Relaxed structures from a DFT study of P on S's site in free-standing monolayer GeS (puckered)

They can include metastable forms and reference structures, such as a clean host or a free molecule. Learned potentials proposed many of the starting structures, and made any amorphous part.

A slab (Ge50PS49, charge +1), relaxed in HSE06:
100
Lattice="17.7165 0 0 0 23.2662 0 0 0 19" pbc="T T F"
Ge 0.06 22.955 7.788
Ge 14.223 23.185 8.088
Ge 0.025 18.438 8.174
Ge 3.569 18.476 8.221
Ge 7.108 18.487 8.226
Ge 10.648 18.494 8.219
Ge 14.192 18.474 8.211
Ge 3.601 23.185 8.185
Ge 7.123 23.23 8.198
Ge 10.666 23.23 8.181
Ge 14.021 4.861 8.322
Ge 0.009 13.837 8.338
Ge 7.062 13.835 8.347
Ge 10.603 13.832 8.339
Ge 14.165 13.851 8.331
Ge 10.617 4.688 8.36
Ge 7.032 9.138 8.417
Ge 10.596 9.314 8.425
Ge 14.153 9.301 8.423
Ge 3.546 13.829 8.351
S 1.862 21.507 8.374
S 15.977 21.519 8.38
S 12.441 21.609 8.449
S 15.819 3.28 8.457
Ge 0.012 4.669 8.466
Ge 7.183 4.748 8.459
Ge 3.501 9.165 8.451
Ge 17.686 9.266 8.451
S 5.367 21.6 8.496
S 8.886 21.63 8.493
S 8.871 3.061 8.647
S 12.389 3.098 8.577
Ge 3.722 5.042 8.622
S 1.803 16.868 8.564
S 5.335 16.891 8.591
S 8.88 16.895 8.582
S 12.413 16.894 8.588
S 15.957 16.865 8.556
S 5.29 3.254 8.697
S 5.211 7.418 8.742
S 8.849 7.642 8.741
S 12.363 7.722 8.733
S 15.917 7.66 8.736
S 1.775 12.224 8.69
S 5.306 12.221 8.704
S 8.823 12.219 8.676
S 12.387 12.244 8.676
S 15.94 12.252 8.684
S 1.714 7.623 8.816
S 1.301 2.607 8.931
P 0.125 1.063 9.841
S 14.264 0.67 10.373
S 0.033 19.249 10.443
S 3.667 0.574 10.537
S 10.69 0.645 10.491
S 7.121 0.692 10.507
S 3.556 19.29 10.504
S 7.122 19.275 10.5
S 10.67 19.309 10.488
S 14.224 19.297 10.486
S 0.01 14.602 10.618
S 3.552 14.603 10.628
S 7.091 14.61 10.625
S 10.622 14.591 10.62
S 14.174 14.606 10.615
Ge 15.923 2.381 10.672
S 10.628 5.34 10.69
S 14.109 5.377 10.67
S 3.531 9.91 10.724
S 7.029 9.859 10.687
S 10.601 9.989 10.728
S 14.155 9.996 10.724
S 17.686 9.981 10.739
Ge 1.774 20.88 10.698
Ge 16.011 20.883 10.699
Ge 12.471 2.235 10.823
S 7.118 5.322 10.802
S 17.648 5.319 10.769
Ge 5.352 20.876 10.806
Ge 8.888 20.895 10.797
Ge 12.449 20.914 10.763
Ge 8.926 2.241 10.901
Ge 5.36 2.253 10.93
S 3.48 5.308 10.921
Ge 1.784 16.219 10.886
Ge 5.323 16.22 10.904
Ge 8.864 16.222 10.895
Ge 12.396 16.21 10.898
Ge 15.954 16.218 10.878
Ge 12.359 6.98 11.03
Ge 15.876 6.96 11.036
Ge 5.301 11.522 11.002
Ge 8.789 11.536 10.979
Ge 1.77 11.562 10.998
Ge 12.383 11.615 10.996
Ge 15.922 11.617 11.005
Ge 5.336 6.906 11.111
Ge 1.666 6.958 11.127
Ge 8.895 6.952 11.063
Ge 1.887 1.966 11.212

A slab (Ge50PS49, net moment 1 μB), relaxed in HSE06:
100
Lattice="17.7165 0 0 0 23.2662 0 0 0 19" pbc="T T F"
Ge 0 18.525 8.146
Ge 7.087 18.504 8.133
Ge 10.63 18.504 8.133
Ge 3.586 23.226 8.106
Ge 7.102 23.196 8.109
Ge 10.615 23.196 8.109
Ge 14.131 23.226 8.106
Ge 7.075 4.604 8.23
Ge 10.642 4.604 8.23
Ge 0 13.868 8.245
Ge 3.537 13.872 8.241
Ge 7.082 13.878 8.235
Ge 10.635 13.877 8.235
Ge 14.18 13.872 8.241
Ge 3.546 18.524 8.159
Ge 14.171 18.524 8.159
Ge 0 23.079 8.202
Ge 0 4.561 8.302
Ge 3.517 4.589 8.269
Ge 14.199 4.589 8.268
Ge 0 9.222 8.29
Ge 3.534 9.227 8.283
Ge 7.086 9.236 8.271
Ge 10.631 9.236 8.271
Ge 14.182 9.227 8.283
S 1.798 21.565 8.301
S 15.919 21.565 8.301
S 5.328 21.584 8.385
S 8.858 21.575 8.399
S 12.389 21.584 8.385
S 5.307 2.987 8.513
S 8.858 3 8.488
S 12.41 2.987 8.513
S 1.766 16.933 8.498
S 5.307 16.914 8.484
S 8.858 16.901 8.467
S 12.41 16.914 8.484
S 15.951 16.933 8.498
S 1.772 2.97 8.605
S 15.945 2.97 8.605
S 1.769 7.618 8.603
S 5.315 7.632 8.579
S 8.858 7.631 8.574
S 12.402 7.632 8.579
S 15.948 7.618 8.603
S 1.769 12.269 8.573
S 5.31 12.275 8.565
S 8.858 12.28 8.559
S 12.407 12.275 8.565
S 15.947 12.269 8.573
P 0 0.57 10.412
S 3.582 0.556 10.423
S 7.102 0.612 10.414
S 10.615 0.612 10.414
S 14.135 0.556 10.423
S 3.537 19.31 10.432
S 7.088 19.266 10.407
S 10.629 19.266 10.407
S 14.18 19.31 10.432
S 0 19.357 10.417
S 7.086 5.28 10.537
S 10.63 5.28 10.537
S 0 14.63 10.527
S 3.539 14.634 10.524
S 7.084 14.632 10.518
S 10.633 14.632 10.518
S 14.178 14.634 10.523
S 0 5.28 10.59
S 3.552 5.29 10.563
S 14.165 5.29 10.563
S 0 9.956 10.581
S 3.545 9.957 10.575
S 7.088 9.963 10.563
S 10.629 9.963 10.563
S 14.172 9.957 10.574
Ge 1.768 20.964 10.626
Ge 15.949 20.964 10.626
Ge 5.33 20.894 10.696
Ge 8.858 20.872 10.7
Ge 12.387 20.894 10.695
Ge 5.315 2.183 10.778
Ge 8.858 2.22 10.758
Ge 12.402 2.184 10.777
Ge 1.769 16.241 10.804
Ge 5.314 16.245 10.794
Ge 8.858 16.245 10.781
Ge 12.403 16.245 10.793
Ge 15.948 16.241 10.804
Ge 1.805 2.125 10.866
Ge 15.912 2.125 10.866
Ge 1.776 6.884 10.894
Ge 5.322 6.892 10.867
Ge 8.858 6.881 10.86
Ge 12.395 6.892 10.867
Ge 15.941 6.884 10.894
Ge 1.772 11.563 10.873
Ge 5.315 11.567 10.864
Ge 8.858 11.572 10.858
Ge 12.401 11.567 10.864
Ge 15.944 11.563 10.873

A slab (Ge50PS49, net moment 1 μB), relaxed in HSE06:
100
Lattice="17.7165 0 0 0 23.2662 0 0 0 19" pbc="T T F"
Ge 7.094 18.535 8.148
Ge 10.637 18.535 8.148
Ge 7.108 23.225 8.112
Ge 10.622 23.226 8.111
Ge 3.592 23.255 8.11
Ge 14.139 23.255 8.108
Ge 7.08 4.634 8.225
Ge 10.648 4.635 8.225
Ge 0.007 18.557 8.163
Ge 3.552 18.556 8.176
Ge 14.178 18.556 8.175
Ge 0.008 23.107 8.203
Ge 0.007 4.591 8.297
Ge 3.523 4.618 8.264
Ge 14.206 4.619 8.262
Ge 0.007 9.256 8.293
Ge 3.541 9.262 8.287
Ge 7.092 9.271 8.275
Ge 10.638 9.271 8.274
Ge 14.189 9.261 8.286
Ge 0.007 13.904 8.261
Ge 3.543 13.907 8.257
Ge 7.088 13.913 8.251
Ge 10.642 13.913 8.25
Ge 14.187 13.908 8.256
S 1.803 21.595 8.308
S 15.927 21.594 8.307
S 5.335 21.614 8.392
S 8.865 21.606 8.405
S 12.395 21.614 8.391
S 5.313 3.017 8.509
S 8.865 3.03 8.483
S 12.416 3.018 8.507
S 5.313 16.946 8.503
S 8.865 16.932 8.485
S 12.417 16.946 8.502
S 1.772 16.966 8.517
S 15.958 16.966 8.516
S 1.778 2.999 8.602
S 15.952 3 8.6
S 1.775 7.652 8.603
S 5.321 7.666 8.579
S 8.865 7.665 8.573
S 12.409 7.666 8.578
S 15.955 7.652 8.602
S 1.776 12.304 8.586
S 5.316 12.31 8.578
S 8.865 12.315 8.571
S 12.414 12.31 8.577
S 15.954 12.304 8.585
P 0.006 0.605 10.411
S 3.588 0.59 10.425
S 7.109 0.646 10.415
S 10.622 0.647 10.414
S 14.142 0.59 10.422
S 3.543 19.347 10.447
S 7.095 19.301 10.421
S 10.636 19.301 10.42
S 14.188 19.347 10.446
S 0.007 19.392 10.432
S 7.093 5.31 10.532
S 10.637 5.31 10.531
S 0.007 14.662 10.545
S 3.545 14.666 10.541
S 7.091 14.663 10.535
S 10.639 14.663 10.534
S 14.185 14.665 10.54
S 0.006 5.309 10.585
S 3.559 5.32 10.558
S 14.171 5.32 10.556
S 0.007 9.985 10.586
S 3.551 9.986 10.58
S 7.095 9.993 10.569
S 10.635 9.992 10.568
S 14.179 9.986 10.579
Ge 1.774 21.001 10.635
Ge 15.957 21.002 10.633
Ge 5.337 20.931 10.705
Ge 8.865 20.908 10.709
Ge 12.393 20.931 10.704
Ge 5.321 2.218 10.776
Ge 12.409 2.219 10.773
Ge 8.865 2.256 10.755
Ge 1.776 16.273 10.822
Ge 5.321 16.276 10.812
Ge 8.865 16.276 10.799
Ge 12.41 16.276 10.812
Ge 15.954 16.273 10.822
Ge 1.812 2.16 10.866
Ge 15.918 2.16 10.865
Ge 1.782 6.913 10.892
Ge 5.328 6.921 10.866
Ge 8.865 6.91 10.857
Ge 12.401 6.921 10.864
Ge 15.947 6.913 10.891
Ge 1.779 11.591 10.883
Ge 5.322 11.596 10.874
Ge 8.865 11.601 10.868
Ge 12.408 11.595 10.873
Ge 15.951 11.591 10.882

A slab (Ge50PS49, charge -1), relaxed in HSE06:
100
Lattice="17.7165 0 0 0 23.2662 0 0 0 19" pbc="T T F"
Ge 3.562 23.156 8.14
Ge 7.095 23.166 8.146
Ge 10.622 23.166 8.146
Ge 14.155 23.156 8.14
Ge 0 4.52 8.24
Ge 3.498 4.557 8.219
Ge 7.065 4.584 8.2
Ge 10.652 4.584 8.2
Ge 14.22 4.557 8.219
Ge 0 9.251 8.241
Ge 3.529 9.255 8.235
Ge 7.082 9.261 8.225
Ge 10.635 9.261 8.225
Ge 14.188 9.255 8.235
Ge 0 13.935 8.235
Ge 3.533 13.929 8.23
Ge 7.082 13.919 8.226
Ge 10.635 13.919 8.226
Ge 14.183 13.929 8.23
Ge 7.094 18.51 8.167
Ge 10.623 18.51 8.166
Ge 0 18.632 8.225
Ge 3.558 18.584 8.206
Ge 14.159 18.583 8.206
Ge 0 23.221 8.207
S 5.35 21.546 8.435
S 12.367 21.546 8.434
S 15.91 21.55 8.406
S 1.807 21.55 8.406
S 8.859 21.557 8.448
S 5.304 2.977 8.5
S 8.859 2.995 8.477
S 12.414 2.977 8.499
S 1.767 7.652 8.545
S 5.311 7.662 8.525
S 8.858 7.659 8.521
S 12.406 7.662 8.525
S 15.951 7.652 8.545
S 1.765 12.322 8.537
S 5.303 12.317 8.527
S 8.858 12.311 8.52
S 12.414 12.316 8.527
S 15.951 12.321 8.538
S 5.315 16.922 8.482
S 8.858 16.891 8.477
S 12.402 16.922 8.482
S 1.762 16.997 8.516
S 15.954 16.997 8.516
S 1.772 2.951 8.564
S 15.946 2.951 8.564
S 3.58 0.56 10.439
S 7.099 0.625 10.434
S 10.618 0.625 10.434
S 14.137 0.559 10.438
S 7.101 19.233 10.447
S 10.616 19.233 10.447
P 0 0.435 10.54
S 0 5.296 10.537
S 3.546 5.309 10.511
S 7.083 5.306 10.493
S 10.634 5.306 10.493
S 14.172 5.309 10.511
S 0 9.991 10.532
S 3.54 9.989 10.525
S 7.085 9.991 10.515
S 10.632 9.99 10.515
S 14.177 9.989 10.525
S 7.082 14.629 10.514
S 10.635 14.629 10.514
S 0 14.671 10.516
S 3.535 14.662 10.513
S 14.182 14.662 10.513
S 3.564 19.289 10.474
S 14.153 19.289 10.474
S 0 19.384 10.498
Ge 8.858 20.844 10.741
Ge 5.338 20.866 10.737
Ge 12.378 20.866 10.737
Ge 1.78 21.007 10.722
Ge 15.936 21.007 10.722
Ge 5.286 2.188 10.773
Ge 8.859 2.226 10.753
Ge 12.431 2.188 10.773
Ge 1.766 6.891 10.837
Ge 5.306 6.905 10.811
Ge 8.859 6.901 10.803
Ge 12.412 6.905 10.81
Ge 15.951 6.891 10.837
Ge 1.77 11.596 10.826
Ge 5.311 11.595 10.815
Ge 8.859 11.596 10.809
Ge 12.406 11.595 10.815
Ge 15.947 11.596 10.826
Ge 8.858 16.239 10.782
Ge 1.771 16.288 10.8
Ge 5.319 16.264 10.78
Ge 12.398 16.264 10.78
Ge 15.946 16.288 10.799
Ge 1.724 2.065 10.86
Ge 15.993 2.065 10.86

A slab (Ge50PS49, charge +1), relaxed in rev-vdW-DF2:
100
Lattice="18.3517 0 0 0 21.881 0 0 0 19" pbc="T T F"
Ge 0.032 21.629 7.777
Ge 0.029 17.409 8.125
Ge 14.724 21.877 8.083
Ge 3.709 0.033 8.197
Ge 7.369 0.048 8.199
Ge 11.04 0.043 8.176
Ge 14.581 4.587 8.241
Ge 3.7 17.465 8.188
Ge 7.361 17.488 8.204
Ge 11.027 17.495 8.193
Ge 14.691 17.458 8.184
Ge 11.029 4.428 8.262
Ge 7.323 8.697 8.338
Ge 11.003 8.847 8.321
Ge 14.675 8.824 8.312
Ge 18.328 8.816 8.35
Ge 0.02 13.107 8.264
Ge 3.689 13.105 8.282
Ge 7.321 13.117 8.28
Ge 10.978 13.095 8.268
Ge 14.676 13.123 8.257
S 16.532 20.136 8.271
S 1.918 20.172 8.274
S 16.426 2.99 8.395
Ge 7.436 4.485 8.359
Ge 18.326 4.474 8.384
Ge 3.632 8.741 8.354
S 16.522 15.809 8.435
S 5.529 20.285 8.444
S 9.188 20.291 8.422
S 12.886 20.271 8.38
S 9.208 2.784 8.519
S 12.862 2.808 8.452
Ge 3.835 4.714 8.511
S 9.128 11.442 8.523
S 1.856 11.46 8.546
S 12.83 11.477 8.521
S 16.518 11.494 8.54
S 1.876 15.812 8.453
S 5.529 15.848 8.493
S 12.846 15.844 8.491
S 9.199 15.863 8.484
S 5.506 2.946 8.56
S 5.391 6.926 8.564
S 1.801 7.167 8.647
S 9.175 7.15 8.564
S 12.82 7.218 8.561
S 16.512 7.157 8.574
S 5.516 11.472 8.573
S 1.362 2.407 8.898
P 0.155 0.922 9.963
S 14.786 0.554 10.434
S 11.074 0.543 10.546
S 0.032 18.029 10.466
S 3.66 18.096 10.547
S 11.052 18.121 10.537
S 14.743 18.095 10.54
S 3.779 0.507 10.606
S 7.373 0.595 10.569
S 11.03 4.953 10.636
S 14.629 5.006 10.629
S 0.016 13.683 10.616
S 3.689 13.687 10.635
S 7.354 13.712 10.635
S 10.99 13.656 10.624
S 14.676 13.689 10.616
S 7.367 18.076 10.55
Ge 16.59 19.703 10.642
Ge 16.523 2.297 10.702
S 7.382 4.947 10.744
S 18.293 4.986 10.739
S 7.288 9.214 10.675
S 3.678 9.298 10.705
S 10.987 9.351 10.692
S 14.672 9.354 10.676
S 18.332 9.352 10.709
Ge 1.821 19.715 10.651
Ge 12.929 2.17 10.786
Ge 1.856 15.329 10.835
Ge 16.529 15.329 10.816
Ge 5.532 19.707 10.811
Ge 9.202 19.732 10.788
Ge 12.896 19.753 10.756
Ge 5.569 2.215 10.891
Ge 9.25 2.192 10.861
S 3.615 4.933 10.854
Ge 9.228 6.597 10.941
Ge 12.821 6.631 10.922
Ge 16.454 6.639 10.943
Ge 5.505 10.927 10.934
Ge 9.127 10.927 10.892
Ge 1.839 10.97 10.918
Ge 12.839 11.001 10.898
Ge 16.498 11.005 10.918
Ge 5.518 15.341 10.864
Ge 9.184 15.342 10.855
Ge 12.831 15.309 10.854
Ge 1.763 6.631 11.015
Ge 5.529 6.565 10.985
Ge 1.983 1.985 11.223

A slab (Ge50PS49, net moment 1 μB), relaxed in rev-vdW-DF2:
100
Lattice="18.3517 0 0 0 21.881 0 0 0 19" pbc="T T F"
Ge 3.714 0.022 8.147
Ge 14.638 0.023 8.148
Ge 0 21.826 8.058
Ge 7.358 0.015 8.2
Ge 10.994 0.014 8.199
Ge 0 17.501 8.162
Ge 3.675 17.52 8.22
Ge 7.344 17.481 8.209
Ge 11.008 17.481 8.21
Ge 14.678 17.52 8.22
S 1.864 20.226 8.238
S 16.488 20.226 8.237
Ge 0 4.343 8.347
Ge 3.627 4.368 8.328
Ge 7.324 4.401 8.296
Ge 11.027 4.4 8.295
Ge 14.724 4.368 8.327
Ge 0 8.74 8.316
Ge 3.662 8.746 8.315
Ge 14.689 8.746 8.314
Ge 7.34 8.751 8.315
Ge 11.012 8.751 8.316
Ge 0 13.122 8.274
Ge 3.667 13.127 8.28
Ge 7.335 13.146 8.298
Ge 11.017 13.146 8.299
Ge 14.685 13.128 8.28
S 5.53 20.247 8.398
S 9.176 20.246 8.437
S 12.822 20.246 8.397
S 5.489 2.75 8.508
S 12.863 2.749 8.507
S 9.175 2.771 8.487
S 1.833 11.489 8.535
S 5.502 11.497 8.541
S 9.176 11.512 8.54
S 12.85 11.497 8.541
S 16.518 11.489 8.535
S 9.176 15.834 8.472
S 1.832 15.883 8.469
S 5.496 15.86 8.484
S 12.856 15.861 8.484
S 16.52 15.884 8.468
S 1.822 2.721 8.608
S 16.53 2.72 8.607
S 1.833 7.106 8.573
S 5.504 7.114 8.555
S 9.176 7.107 8.559
S 12.847 7.114 8.556
S 16.519 7.106 8.574
P 0 0.381 10.431
S 3.689 0.442 10.533
S 14.662 0.442 10.534
S 0 18.176 10.501
S 7.348 0.541 10.567
S 11.004 0.54 10.566
S 0 13.708 10.621
S 3.655 13.714 10.63
S 14.696 13.715 10.631
S 3.64 18.134 10.563
S 7.339 18.055 10.555
S 11.013 18.055 10.555
S 14.712 18.136 10.563
Ge 1.782 19.844 10.598
Ge 16.57 19.846 10.596
S 0 4.911 10.693
S 3.671 4.921 10.677
S 7.332 4.904 10.663
S 11.019 4.903 10.662
S 14.681 4.921 10.676
S 0 9.313 10.669
S 3.67 9.313 10.669
S 7.342 9.318 10.669
S 11.009 9.318 10.669
S 14.682 9.313 10.669
S 7.331 13.713 10.651
S 11.021 13.714 10.651
Ge 5.483 2.128 10.845
Ge 12.869 2.127 10.845
Ge 9.176 2.186 10.834
Ge 1.829 15.356 10.837
Ge 9.176 15.356 10.846
Ge 16.523 15.356 10.837
Ge 5.506 19.721 10.772
Ge 9.176 19.687 10.797
Ge 12.846 19.722 10.77
Ge 1.809 1.987 10.942
Ge 16.543 1.988 10.94
Ge 1.831 6.548 10.933
Ge 9.176 6.536 10.914
Ge 16.521 6.548 10.934
Ge 5.497 6.554 10.913
Ge 12.854 6.553 10.913
Ge 1.834 10.952 10.898
Ge 5.504 10.954 10.9
Ge 9.176 10.961 10.898
Ge 12.848 10.954 10.9
Ge 16.518 10.952 10.898
Ge 5.494 15.36 10.851
Ge 12.858 15.361 10.851

A slab (Ge50PS49, charge -1), relaxed in rev-vdW-DF2:
100
Lattice="18.3517 0 0 0 21.881 0 0 0 19" pbc="T T F"
Ge -0.001 0.006 8.223
Ge -0.001 4.313 8.24
Ge 3.626 4.349 8.223
Ge 14.726 4.349 8.229
Ge 7.321 4.385 8.211
Ge 11.032 4.385 8.215
Ge 3.65 8.76 8.246
Ge 7.334 8.773 8.237
Ge 11.019 8.773 8.24
Ge 3.658 13.149 8.23
Ge 7.333 13.137 8.226
Ge 11.02 13.138 8.229
Ge 14.694 13.149 8.235
Ge -0.001 13.156 8.239
Ge 3.681 17.53 8.204
Ge 7.348 17.458 8.161
Ge 11.005 17.458 8.165
Ge 14.67 17.531 8.209
Ge -0.001 17.561 8.206
Ge 3.686 21.838 8.154
Ge 14.665 21.839 8.16
Ge 7.348 21.864 8.164
Ge 11.005 21.864 8.168
Ge -0.001 8.752 8.252
Ge 14.701 8.76 8.251
S 1.875 20.194 8.34
S 16.475 20.194 8.344
S 5.497 2.74 8.434
S 12.855 2.74 8.441
S 9.177 2.763 8.421
S 5.515 15.836 8.408
S 9.176 15.807 8.409
S 12.837 15.836 8.413
S 1.828 15.903 8.437
S 16.523 15.903 8.44
S 5.544 20.208 8.382
S 9.177 20.228 8.397
S 12.808 20.208 8.388
S 1.834 2.703 8.469
S 16.518 2.702 8.474
S 1.826 7.118 8.486
S 5.498 7.139 8.465
S 9.176 7.137 8.468
S 12.854 7.138 8.47
S 16.525 7.118 8.49
S 1.826 11.51 8.478
S 5.485 11.503 8.466
S 9.176 11.497 8.46
S 12.867 11.503 8.471
S 16.525 11.51 8.481
S 3.701 0.462 10.517
S 7.35 0.539 10.518
S 11.001 0.539 10.522
S 14.652 0.462 10.524
S 7.36 18.017 10.509
S 10.99 18.017 10.513
S 3.7 18.056 10.539
S 14.651 18.056 10.545
P 0.001 0.339 10.609
S 0.001 4.884 10.606
S 3.671 4.919 10.578
S 7.335 4.926 10.569
S 11.016 4.926 10.573
S 14.681 4.919 10.585
S 0 9.322 10.608
S 3.661 9.319 10.601
S 7.335 9.327 10.59
S 11.016 9.327 10.593
S 14.691 9.319 10.606
S 0 13.728 10.584
S 3.66 13.723 10.577
S 7.333 13.683 10.574
S 11.018 13.683 10.577
S 14.692 13.723 10.582
S 0.001 18.141 10.551
Ge 5.518 19.667 10.746
Ge 1.807 19.813 10.713
Ge 16.545 19.812 10.717
Ge 1.776 2.008 10.842
Ge 16.577 2.007 10.846
Ge 5.478 2.134 10.778
Ge 12.874 2.133 10.784
Ge 9.175 2.177 10.768
Ge 1.823 6.523 10.84
Ge 16.53 6.523 10.843
Ge 5.486 6.555 10.814
Ge 9.175 6.555 10.814
Ge 12.866 6.555 10.82
Ge 1.83 10.96 10.833
Ge 5.495 10.961 10.821
Ge 9.175 10.967 10.813
Ge 12.856 10.96 10.825
Ge 16.522 10.96 10.836
Ge 9.175 15.319 10.777
Ge 1.835 15.378 10.791
Ge 5.506 15.359 10.773
Ge 12.845 15.359 10.778
Ge 16.517 15.377 10.794
Ge 9.175 19.658 10.75
Ge 12.833 19.667 10.752
